Relaxed surfaces of Se2Zr (R-3m)

Miller indices refer to the conventional cell with roughly a = 3.8 Å, c = 19.0 Å. A slab's termination, or an adsorbate's site, needn't be the most stable one. Unless it was free, the lattice is the bulk crystal's, which may come from another functional.

A (0001) slab (4 Se and 2 Zr atoms), relaxed in r2SCAN+rVV10:
6
Lattice="3.7917 0 0 -1.8959 3.2837 0 0 0 24.4818" pbc="T T F"
Se 0 0 7.497
Zr 0 2.189 9.06
Se 1.896 1.095 10.626
Se 0 2.189 13.856
Zr 1.896 1.095 15.422
Se 0 0 16.985
